Relaxed surfaces of Se3In4S2 (P3m1)

Miller indices refer to the conventional cell with roughly a = 4.0 Å, c = 17.9 Å. A slab's termination, or an adsorbate's site, needn't be the most stable one. Unless it was free, the lattice is the bulk crystal's, which may come from another functional.

A (0001) slab (4 In, 2 S and 3 Se atoms), relaxed in r2SCAN+rVV10 with the first 4 atoms held:
9
Lattice="3.9738 0 0 -1.9869 3.4414 0 0 0 29.1499" pbc="T T F"
In 1.987 1.147 11.259
Se 0 2.294 12.537
Se 0 0 15.612
In 0 2.294 16.958
Se 0 2.294 7.181
In 1.987 1.147 8.475
S 1.987 1.147 18.539
In 1.987 1.147 20.932
S 0 0 22.01

A (11-22) slab (24 In, 12 S and 18 Se atoms), relaxed in r2SCAN+rVV10 with the first 18 atoms held:
54
Lattice="6.8828 0 0 0 18.2283 0 0 0 25.4238" pbc="T T F"
Se 0 17.438 11.048
Se 5.736 8.767 11.147
In 2.294 0.524 11.342
In 1.147 10.041 11.432
S 4.589 2.049 11.682
In 1.147 12.757 12.038
In 4.589 4.394 12.206
Se 5.736 14.004 12.317
S 0 5.425 12.436
Se 3.441 17.005 12.987
Se 2.294 8.333 13.086
In 5.736 0.09 13.281
In 4.589 9.608 13.371
S 1.147 1.615 13.621
In 4.589 12.324 13.978
In 1.147 3.961 14.145
Se 2.294 13.571 14.256
S 3.441 4.992 14.376
S 3.093 3.933 6.869
Se 5.569 9.728 7.094
Se 6.317 1.979 7.312
In 0.8 10.795 7.866
In 1.968 2.167 8.081
In 5.057 4.391 8.178
Se 5.588 14.851 8.231
S 6.827 6.004 8.414
In 0.813 13.532 8.466
Se 3.24 18.197 8.867
Se 2.295 9.124 9.183
In 4.584 10.449 9.395
In 5.632 0.975 9.593
In 4.592 13.206 10.001
In 1.258 5.1 10.231
S 3.678 5.616 10.275
S 1.095 2.634 10.381
Se 2.309 14.5 10.356
S 4.519 1.551 15.056
Se 5.751 7.852 15.054
In 2.19 17.981 15.055
Se 6.689 16.75 15.263
In 1.171 9.109 15.413
In 1.159 11.867 16.009
In 4.677 3.727 16.214
Se 5.75 13.181 16.236
S 0.217 4.199 16.415
In 5.398 0.138 16.935
In 4.251 8.79 16.958
Se 2.172 7.427 17.138
Se 2.871 17.854 17.545
In 4.252 11.517 17.551
In 1.606 2.179 17.781
S 3.39 3.715 18.262
Se 2.165 12.67 18.275
S 6.535 1.207 18.783

A (01-13) slab (32 In, 16 S and 24 Se atoms), relaxed in r2SCAN+rVV10 with the first 24 atoms held:
72
Lattice="7.9476 0 0 -1.9869 20.5687 0 0 0 26.2459" pbc="T T F"
In 0 3.535 11.145
In 3.974 3.535 11.145
S 1.987 5.462 11.353
S 5.961 5.462 11.353
In 1.987 18.023 12.021
In 5.961 18.023 12.021
In 0 9.268 13.123
In 3.974 9.268 13.123
Se 0 13.911 13.081
Se 3.974 13.911 13.081
In 1.987 15.616 13.418
In 5.961 15.616 13.418
Se 1.987 20.28 13.364
Se 5.961 20.28 13.364
S 1.987 10.758 13.585
S 5.961 10.758 13.585
Se 0 3.522 13.805
Se 3.974 3.522 13.805
In 1.987 5.262 14.122
In 5.961 5.262 14.122
S 0 7.189 14.329
S 3.974 7.189 14.329
In 0 19.751 14.998
In 3.974 19.751 14.998
In 1.717 13.384 6.945
In 5.003 13.573 7.261
Se 5.942 16.276 7.339
Se 1.987 16.356 7.336
Se 3.972 2.34 7.396
Se 5.959 20.498 7.46
S 2.044 7.171 7.689
S 5.898 7.165 7.689
In -0.001 5.962 7.811
S 0.005 3.557 8.412
In 1.713 1.477 8.521
In 6.236 1.49 8.516
S 3.984 4.159 8.638
In -0.002 16.201 9.003
In 3.933 16.266 9.043
Se 1.987 12.29 9.727
Se 5.937 12.328 9.678
In 2.015 7.566 10.08
In 5.927 7.565 10.08
In -0.004 13.83 10.394
In 3.926 13.861 10.437
Se 0.005 18.525 10.375
Se 3.97 18.568 10.385
S 3.971 9.037 10.641
S -0.004 8.995 10.662
Se 1.981 1.684 11.049
Se 5.967 1.685 11.045
In 1.988 10.823 16.107
In 5.958 10.969 16.196
Se 5.948 15.596 16.168
Se 1.977 15.651 16.169
In -0.047 17.317 16.349
In 3.995 17.318 16.353
S 0.069 12.272 16.654
S 3.902 12.276 16.654
Se 1.985 5.314 16.867
Se 5.957 5.334 16.886
In -0.001 7.165 16.861
In 3.971 7.164 16.866
Se 2.01 0.969 17.011
Se 5.979 0.969 17.011
S 5.961 8.824 17.413
S 1.987 8.785 17.473
In 1.98 19.969 18.034
In 5.955 19.983 18.038
In 1.976 13.459 18.417
Se -0.037 18.318 18.902
Se 3.944 18.32 18.905

A (11-23) slab (24 In, 12 S and 18 Se atoms), relaxed in r2SCAN+rVV10 with the first 20 atoms held:
54
Lattice="6.8828 0 0 3.4414 18.7619 0 0 0 26.5809" pbc="T T F"
In 4.589 8.913 11.353
In 1.147 3.217 11.54
Se 3.441 16.311 11.736
S 3.441 4.219 11.875
In 4.589 11.553 12.237
In 5.736 17.587 12.163
Se 9.177 12.764 12.643
S 4.589 0.307 12.66
Se 5.736 7.044 12.822
In 8.03 8.282 13.237
In 4.589 2.586 13.424
Se 6.883 15.68 13.62
S 6.883 3.587 13.759
In 9.177 16.956 14.047
In 8.03 10.921 14.121
Se 5.736 12.133 14.527
S 4.589 18.438 14.544
Se 2.294 6.413 14.706
In 4.589 7.651 15.121
In 1.147 1.955 15.308
Se 2.153 9.064 7.018
In 4.239 10.11 7.892
Se 6.482 0.155 8.034
S 3.196 2.488 8.135
Se 9.022 14.109 8.674
In 4.241 12.768 8.77
In 1.949 0.544 8.939
Se 5.735 8.298 9.01
In 8.009 9.617 9.343
Se 6.715 17.138 9.687
In 4.654 3.344 9.78
S 6.797 4.374 9.791
In 8.028 12.278 10.249
In 9.092 18.12 10.312
Se 5.736 13.486 10.768
Se 2.262 7.754 10.92
S 1.039 0.859 11.289
S 3.42 3.036 15.581
In 5.637 16.439 15.778
Se 3.243 15.22 15.89
S 7.978 18.283 15.949
In 4.583 10.285 16.094
Se 2.292 11.566 16.46
Se 5.553 5.812 16.746
In 7.675 7.115 16.716
In 4.684 1.594 17.289
S 7.106 2.03 17.577
In 7.689 9.765 17.594
In 8.854 16.706 17.692
Se 6.329 16.125 18.248
Se 5.587 10.807 18.437
In 5.067 18.636 18.728
S 3.389 1.392 19.321
S 9.994 17.58 19.636

A (11-23) slab (36 In, 18 S and 27 Se atoms), relaxed in r2SCAN+rVV10 with the first 19 atoms held:
81
Lattice="6.8828 0 0 3.4414 18.7619 0 0 0 32.2328" pbc="T T F"
In 8.03 10.921 14.121
Se 5.736 12.133 14.527
S 4.589 18.438 14.544
Se 2.294 6.413 14.706
In 4.589 7.651 15.121
In 1.147 1.955 15.308
Se 3.441 15.049 15.504
S 3.441 2.956 15.643
In 5.736 16.325 15.931
In 4.589 10.29 16.005
Se 2.294 11.502 16.411
S 8.03 17.806 16.428
Se 5.736 5.782 16.59
In 8.03 7.02 17.005
In 4.589 1.324 17.191
Se 6.883 14.418 17.388
S 6.883 2.325 17.527
In 9.177 15.694 17.815
In 8.03 9.659 17.889
Se 2.145 9.037 6.973
In 4.223 10.076 7.876
S 3.073 2.869 8.159
Se 6.309 0.833 8.397
Se 8.992 14.059 8.615
In 4.216 12.732 8.763
Se 5.718 8.25 8.973
In 1.968 0.967 9.174
In 7.99 9.569 9.3
In 5.089 3.115 9.443
Se 6.667 17.46 9.684
S 6.824 4.714 9.934
In 7.993 12.231 10.196
In 9.056 18.311 10.551
Se 5.729 13.492 10.736
Se 2.262 7.729 10.893
In 4.588 8.895 11.311
S 1.107 1.159 11.513
In 1.263 3.615 11.638
S 3.685 4.137 11.692
Se 3.412 16.347 11.671
In 4.593 11.562 12.216
In 5.719 17.652 12.228
Se 9.148 12.732 12.567
S 4.588 0.359 12.8
Se 5.737 7.071 12.821
In 8.043 8.295 13.211
In 4.657 2.744 13.436
Se 6.889 15.703 13.581
S 6.919 3.709 13.923
In 9.192 16.998 14.077
S 4.559 17.229 18.178
Se 5.737 10.892 18.318
Se 2.274 5.208 18.558
In 4.598 6.41 18.882
In 1.152 0.718 19.101
Se 3.425 13.756 19.324
S 3.448 1.706 19.389
In 5.706 15.211 19.613
In 4.586 9.062 19.798
S 8.034 16.662 20.091
Se 2.249 10.187 20.232
Se 5.729 4.502 20.384
In 1.139 5.699 20.937
In 4.659 0.196 21.007
S 6.918 1.252 21.253
In 9.034 14.63 21.384
Se 6.65 13.448 21.498
S 4.531 16.516 21.56
In 8.004 8.36 21.828
Se 5.729 9.678 22.149
In 4.246 5.228 22.392
Se 2.169 3.843 22.474
In 4.726 18.529 22.969
S 3.703 0.221 23.246
In 4.227 7.884 23.269
In 5.408 14.921 23.292
Se 2.877 14.351 23.862
Se 2.141 8.908 24.163
In 8.542 16.806 24.385
S 3.392 18.369 24.977
S 6.526 15.817 25.245

A (11-20) slab (24 In, 12 S and 18 Se atoms), relaxed in r2SCAN+rVV10:
54
Lattice="6.8828 0 0 0 17.7899 0 0 0 24.2745" pbc="T T F"
S 3.241 3.645 6.092
Se 6.451 1.821 6.921
Se 2.233 14.586 6.913
Se 2.213 9.241 7.03
S 0.104 5.994 7.131
In 5.224 4.352 7.261
In 4.305 10.507 7.529
In 4.304 13.317 7.491
In 2.085 2.207 7.658
Se 3.297 0.22 8.921
S 3.869 6.071 8.982
In 1.198 10.61 9.007
In 1.199 13.412 8.993
In 1.449 5.581 9.102
Se 5.801 14.752 9.072
Se 5.842 9.22 9.174
In 5.696 1.296 9.336
S 1.19 3.211 9.774
S 4.7 2.897 11.094
In 4.848 5.387 11.123
Se 2.391 9.409 11.094
In 4.701 13.442 11.148
Se 2.361 14.658 11.078
Se 0.077 17.706 11.135
In 2.388 1.399 11.208
S 0.24 6.446 11.218
In 4.724 10.638 11.151
In 5.83 1.399 13.066
S 3.681 6.446 13.057
In 1.283 10.638 13.123
In 1.26 13.442 13.126
Se 3.518 17.706 13.14
S 1.259 2.897 13.18
In 1.406 5.387 13.151
Se 5.833 9.409 13.181
Se 5.803 14.658 13.196
S 4.631 3.211 14.5
In 2.255 1.296 14.939
Se 2.401 9.22 15.101
In 4.89 5.581 15.172
Se 2.36 14.752 15.202
S 0.428 6.071 15.292
In 4.639 10.61 15.267
In 4.64 13.412 15.282
Se 6.738 0.22 15.354
In 5.527 2.207 16.617
In 0.863 10.507 16.746
In 0.862 13.317 16.784
In 1.782 4.352 17.014
S 3.545 5.994 17.144
Se 5.654 9.241 17.245
Se 3.01 1.821 17.353
Se 5.674 14.586 17.362
S 6.683 3.645 18.182

A (0001) slab (4 In, 2 S and 3 Se atoms), relaxed in r2SCAN+rVV10 with the first 4 atoms held:
9
Lattice="3.9738 0 0 -1.9869 3.4414 0 0 0 29.0547" pbc="T T F"
In 1.987 1.147 12.482
S 0 0 13.538
Se 0 2.294 16.518
In 1.987 1.147 17.824
Se 0 0 7.173
In 0 2.294 8.501
S 1.987 1.147 10.091
In 1.987 1.147 20.605
Se 0 2.294 21.898

A (12-33) slab (36 In, 18 S and 27 Se atoms), relaxed in r2SCAN+rVV10 with the first 27 atoms held:
81
Lattice="10.5137 0 0 -0.751 18.2128 0 0 0 25.3221" pbc="T T F"
In 7.51 6.008 10.999
Se 1.502 10.136 10.982
In 3.755 11.505 11.125
Se 8.261 15.657 11.102
S 9.763 7.133 11.197
Se 3.004 0.634 11.29
In 5.257 2.041 11.426
S 7.51 3.66 11.514
In 0 14.502 11.8
In 3.755 6.287 12.27
Se 8.261 10.415 12.252
In 0 11.783 12.396
Se 4.506 15.936 12.373
S 6.008 7.411 12.467
Se 9.763 0.913 12.561
In 1.502 2.32 12.696
S 3.755 3.939 12.785
In 6.759 14.781 13.07
In 0 6.566 13.54
Se 4.506 10.694 13.523
Se 0.751 16.215 13.643
S 2.253 7.69 13.738
In 6.759 12.062 13.666
Se 6.008 1.191 13.831
In 8.261 2.599 13.967
S 0 4.218 14.055
In 3.004 15.059 14.341
S 7.072 3.27 6.353
Se 2.411 11.054 6.567
Se 3.481 0.749 6.961
Se 8.906 15.029 7.239
In 9.245 3.512 7.311
S -0.024 5.565 7.331
In 5.668 1.815 7.719
In 4.314 11.957 7.866
Se 10.152 1.166 8.036
Se 9.107 9.555 8.207
Se 5.07 14.406 8.244
In 0.229 13.693 8.337
In 0.679 10.969 8.575
S 6.927 6.659 8.702
In 4.777 5.743 8.918
In 2.179 1.663 8.989
In 7.571 13.901 9.128
S 4.309 3.426 9.232
Se 5.288 10.134 9.42
In 0.705 5.763 9.636
In 7.767 11.156 9.704
Se 6.707 0.501 9.754
Se 1.5 15.511 9.808
S 2.915 7 9.948
In 8.953 1.813 10.307
S 0.758 3.455 10.456
In 3.648 14.235 10.545
Se 0.796 10.813 14.76
In 6.566 6.993 14.893
Se 7.487 16.669 14.946
S 6.715 4.534 15.027
In 2.942 12.329 14.953
Se 2.349 1.308 15.058
S 8.953 7.807 15.059
In 9.563 15.081 15.244
In 4.534 2.854 15.404
In 9.595 12.446 15.816
Se 7.428 10.988 16.138
In 0.964 3.187 16.167
In 2.905 7.067 16.163
Se 9.22 1.989 16.543
S 5.121 8.027 16.488
In 5.84 15.486 16.51
Se 3.535 16.509 16.48
S 2.868 4.638 16.72
In 5.819 12.758 17.076
In 9.842 6.915 17.243
In 7.43 3.776 17.362
Se 3.503 11.849 17.494
S 1.29 8.18 17.633
Se -0.157 14.225 17.655
Se 5.478 2.248 17.773
S 8.6 5.495 18.654
In 2.517 14.536 18.687

A (11-21) slab (24 In, 12 S and 18 Se atoms), relaxed in r2SCAN+rVV10 with the first 20 atoms held:
54
Lattice="6.8828 0 0 3.4414 17.9005 0 0 0 25.8569" pbc="T T F"
S 6.883 5.965 10.788
Se 2.294 8.927 11.119
In 4.589 10.225 11.264
In 4.589 12.991 11.573
Se 9.177 14.261 11.715
Se 6.883 17.317 12.056
In 5.736 0.754 12.206
S 1.147 2.307 12.379
In 1.147 4.695 12.646
S 3.441 5.745 12.763
Se 5.736 8.707 13.094
In 8.03 10.004 13.239
In 8.03 12.77 13.548
Se 5.736 14.04 13.69
Se 3.441 17.096 14.031
In 2.294 0.533 14.18
S 4.589 2.086 14.354
In 4.589 4.475 14.62
S 6.883 5.524 14.738
Se 2.294 8.486 15.068
Se 2.103 9.457 6.983
S 6.4 3.774 7.519
In 4.226 10.583 7.637
Se 8.996 14.618 7.56
In 4.235 13.363 7.945
Se 2.798 1.874 8.062
In 5.325 2.009 8.8
In 1.377 4.502 8.814
S 3.246 5.99 8.756
Se 5.719 9.062 9.12
In 8.006 10.406 9.203
In 8.006 13.21 9.517
Se 5.725 14.556 9.708
Se 10.094 17.839 9.805
In 2.172 1.024 10.4
In 4.583 5.166 10.583
S 4.52 2.753 11.049
In 4.609 9.75 15.305
In 4.585 12.55 15.621
Se 9.18 13.895 15.707
S 1.076 2.179 15.782
In 5.623 0.388 15.981
Se 6.686 17.08 16.314
In 1.231 4.467 16.701
S 3.654 4.963 16.847
In 7.682 9.609 16.883
Se 5.606 8.267 17.207
In 7.681 12.385 17.196
In 1.96 0.971 17.797
Se 5.556 13.519 17.839
In 5.044 3.104 18.426
Se 6.316 0.536 18.466
S 6.832 4.675 18.742
S 3.092 2.237 19.519

A (01-13) slab (16 In, 8 S and 12 Se atoms), relaxed in r2SCAN+rVV10 with the first 16 atoms held:
36
Lattice="3.9738 0 0 -1.9869 20.5687 0 0 0 25.1857" pbc="T T F"
In 0 5.814 10.188
Se 1.987 16.825 10.429
In 1.987 12.161 10.483
S 1.987 7.303 10.65
Se 0 0.068 10.87
In 1.987 1.807 11.187
S 0 3.735 11.395
In 0 16.296 12.063
Se 1.987 12.183 13.123
In 1.987 7.541 13.164
Se 0 18.552 13.406
In 0 13.888 13.46
S 0 9.03 13.627
Se 1.987 1.795 13.847
In 0 3.535 14.163
S 1.987 5.462 14.371
Se 1.987 10.908 5.939
In 0.001 11.784 7.209
Se 0.001 18.972 7.256
Se 0 14.496 7.366
S -0.001 5.604 7.637
In 1.986 4.079 7.771
S 1.987 1.855 8.348
In 1.988 20.064 8.36
In 1.987 14.521 9.074
Se 0.001 10.646 9.694
In 1.987 18.201 15.052
In 1.988 15.594 16.13
Se 0.002 13.869 16.175
In -0.001 9.283 16.294
S 1.985 10.609 16.645
Se 0 3.593 16.879
In 1.986 5.471 16.926
Se 1.987 19.87 16.995
S -0.001 7.076 17.455
In 0 18.124 17.916

A (12-31) slab (36 In, 18 S and 27 Se atoms), relaxed in r2SCAN+rVV10 with the first 31 atoms held:
81
Lattice="10.5137 0 0 -3.7549 17.8374 0 0 0 25.9004" pbc="T T F"
Se 1.502 9.717 10.813
In 3.755 13.827 10.947
Se 9.763 0.363 11.062
In 3.755 11.051 11.15
In 1.502 1.736 11.396
In 3.755 5.724 11.539
S 3.755 3.326 11.715
Se -2.253 15.165 11.718
S 6.008 6.809 11.895
Se 8.261 9.812 12.11
In 0 13.922 12.244
Se 6.008 0.457 12.359
In 0 11.146 12.447
In 8.261 1.831 12.693
In 0 5.819 12.837
S 0 3.421 13.012
Se 4.506 15.26 13.016
S 2.253 6.903 13.192
Se 4.506 9.907 13.407
In 6.759 14.017 13.541
Se 2.253 0.552 13.656
In 6.759 11.241 13.744
In 4.506 1.926 13.991
In 6.759 5.914 14.134
S 6.759 3.516 14.309
Se 0.751 15.354 14.313
S 9.012 6.998 14.489
Se 0.751 10.002 14.704
In 3.004 14.112 14.839
Se 9.012 0.647 14.954
In 3.004 11.336 15.042
S 3.309 3.68 6.509
Se 10.209 1.181 6.797
In 5.45 3.836 7.548
Se -1.578 14.907 7.619
In 1.899 2.082 7.703
In 3.843 12.223 7.839
Se 6.393 1.421 7.929
S 6.736 5.843 7.853
Se -1.563 9.437 8.033
In 0.345 13.65 8.588
In 0.313 10.903 8.81
Se 5.161 14.534 8.857
In 8.942 1.774 8.956
Se 5.148 10.053 9.159
S 3.21 6.636 9.316
S 0.565 3.469 9.446
In 1.009 5.819 9.448
Se 2.936 0.473 9.515
In 7.574 13.723 9.505
In 7.562 10.913 9.719
In 7.488 5.695 10.154
In 5.181 1.672 10.261
Se 1.519 15.132 10.386
S 7.524 3.299 10.659
S -0.839 6.883 10.679
S 2.957 3.726 15.308
In 0.751 2.049 15.414
In 2.816 6.183 15.545
Se -3.238 15.592 15.662
S 5.207 6.973 15.79
Se 7.763 9.992 15.971
In -0.941 14.387 16.125
In 7.64 2.326 16.347
In -0.651 11.609 16.322
Se 5.442 0.967 16.465
In -0.862 6.102 16.832
S 9.585 3.632 17.065
In 5.86 13.975 17.116
In 5.897 11.188 17.204
S 1.366 6.998 17.26
Se 3.672 10.147 17.317
Se 3.506 15.079 17.34
In 3.658 2.623 17.504
Se 1.641 1.129 17.703
In 6.085 5.805 17.836
Se -0.194 15.644 18.274
S 8.027 7.026 18.428
In 1.379 13.707 18.36
Se 0.585 11.347 18.619
S 4.93 4.108 18.995

A (01-11) slab (16 In, 8 S and 12 Se atoms), relaxed in r2SCAN+rVV10 with the first 14 atoms held:
36
Lattice="3.9738 0 0 -1.9869 18.1197 0 0 0 27.5555" pbc="T T F"
In 0 2.27 11.419
In 1.987 6.382 11.792
S 1.987 4.022 12.249
Se 1.987 16.049 12.259
S 0 7.636 12.718
Se 1.987 10.78 13.278
In 0 15.012 13.628
Se 0 1.384 13.928
In 0 12.28 14.157
In 1.987 2.923 14.798
In 0 7.035 15.171
S 0 4.675 15.628
Se 0 16.702 15.638
S 1.987 8.29 16.097
Se -1.974 18.069 6.808
In 0.853 12.328 7.534
In 0.013 17.82 8.329
Se 0.005 15.024 8.726
S -0.001 3.153 8.867
In 1.987 4.558 9.11
S 1.973 6.888 9.406
Se 0.001 10.419 9.51
In 2.003 14.311 10.313
Se 1.988 0.568 10.798
In 2.001 11.575 10.771
Se -0.001 11.275 16.643
In 1.987 15.529 16.869
Se 1.987 2.089 17.403
In 1.986 12.783 17.399
In 0.001 3.86 18.048
In 1.988 7.68 18.684
S 1.988 5.208 19.065
Se 1.987 16.491 19.404
S 0.001 8.821 19.458
In -0.004 14.675 19.858
Se 1.98 12.828 20.104
